Relaxed structures: GaAs/Al0.25Ga0.75As0.25P0.75 on GaAs(001)

Each layer is strained to the substrate's lattice, and an alloy is one quasirandom cell.

Bulk Al0.25Ga0.75As0.25P0.75, strained in its (001) plane (4 Al, 4 As, 12 Ga and 12 P atoms), relaxed in r2SCAN+rVV10:
32
Lattice="7.9917 0 0 0 7.9917 0 0 0 10.6986" pbc="T T T"
Al 0.037 0 0.609
Al 3.956 0 0.631
Ga 4.041 3.999 0.633
Ga 7.951 3.999 0.609
P 1.982 -0.001 1.979
As 1.985 3.994 1.986
P 6.012 3.996 1.984
As 6.007 7.99 1.977
Al 1.947 1.953 3.344
Ga 6.042 2.037 3.345
Ga 1.949 6.033 3.345
Ga 6.043 5.953 3.342
As 3.995 1.999 4.698
P 7.991 1.999 4.709
As 3.998 5.993 4.699
P 7.99 5.993 4.707
Ga 0.005 3.998 6.035
Ga 7.983 7.989 6.037
Ga 4.003 -0.001 6.098
Ga 3.991 3.997 6.099
P 1.985 3.997 7.379
P 6.005 3.997 7.377
P 1.985 7.991 7.383
P 6.005 7.99 7.38
Al 1.993 2.009 8.692
Ga 6 1.994 8.69
Ga 1.992 5.983 8.691
Ga 5.999 5.997 8.691
P 3.998 2 10.008
P 7.991 2.001 10.003
P 3.998 5.993 10.01
P 7.99 5.993 10.005

A superlattice of the two layers (7 Al, 32 As, 41 Ga and 16 P atoms), relaxed in r2SCAN:
96
Lattice="7.9917 0 0 0 7.9917 0 0 0 33.0007" pbc="T T T"
Ga 7.98 -0.001 0.695
Ga 0.009 3.997 0.697
Ga 4.008 0.001 0.765
Ga 3.988 3.995 0.768
As 1.981 0 2.13
As 1.98 3.996 2.148
As 6.012 3.997 2.133
As 6.012 7.991 2.149
Ga 1.987 1.994 3.547
Ga 6.005 2.001 3.547
Ga 1.987 5.997 3.547
Ga 6.004 5.991 3.549
As 3.996 1.998 4.945
As 3.995 5.994 4.946
As 0 1.998 4.966
As 0 5.994 4.967
Ga -0.001 0 6.37
Ga 3.996 0 6.358
Ga 0.001 3.996 6.37
Ga 3.995 3.995 6.358
As 2 0 7.773
As 5.991 0 7.773
As 2 3.996 7.773
As 5.991 3.996 7.773
Ga 1.999 1.998 9.181
Ga 5.993 1.997 9.181
Ga 1.999 5.993 9.181
Ga 5.993 5.995 9.181
As 0 1.997 10.591
As 3.995 1.997 10.589
As 0 5.994 10.591
As 3.996 5.994 10.589
Ga 0.004 0 12.002
Ga 3.992 0 11.996
Ga 3.999 3.995 11.994
Ga 7.988 3.996 12
As 2.002 0 13.418
As 5.99 0 13.399
As 2.002 3.995 13.396
As 5.99 3.995 13.413
Ga 2.003 2.012 14.816
Ga 5.988 1.991 14.815
Ga 2.004 5.979 14.816
Ga 5.988 6.001 14.813
As -0.001 1.996 16.214
As 3.996 1.996 16.24
As 3.998 5.996 16.238
As 7.99 5.996 16.212
Ga 4.041 3.998 17.649
Ga 7.949 3.998 17.611
Al 0.042 7.99 17.619
Al 3.951 7.99 17.656
P 1.978 -0.001 18.995
As 6.01 0 18.985
As 1.98 3.994 18.991
P 6.015 3.995 18.992
Ga 6.046 5.952 20.349
Al 1.945 1.957 20.352
Ga 6.045 2.039 20.353
Ga 1.947 6.03 20.353
P 0 1.999 21.714
As 3.995 2 21.697
As 3.998 5.993 21.7
P 7.99 5.993 21.713
Ga 0.005 3.998 23.036
Ga 7.983 7.99 23.035
Ga 4.003 0 23.095
Ga 3.991 3.997 23.096
P 1.986 0 24.378
P 1.986 3.997 24.375
P 6.005 3.997 24.372
P 6.005 7.991 24.374
Al 1.993 2.008 25.684
Ga 6 1.994 25.68
Ga 1.993 5.984 25.682
Ga 5.999 5.998 25.681
P -0.001 2 26.989
P 3.997 2 26.994
P 3.998 5.994 26.996
P 7.99 5.994 26.992
Al 0.037 0.001 28.289
Al 3.957 0 28.311
Ga 4.04 3.999 28.311
Ga 7.953 3.999 28.29
P 1.982 0.001 29.653
As 1.986 3.994 29.663
P 6.011 3.997 29.658
As 6.006 7.99 29.652
Al 1.948 1.953 31.015
Ga 6.043 2.039 31.014
Ga 1.949 6.035 31.014
Ga 6.043 5.952 31.013
P -0.001 1.999 32.373
As 3.996 2 32.368
P 0 5.993 32.373
As 3.997 5.992 32.372
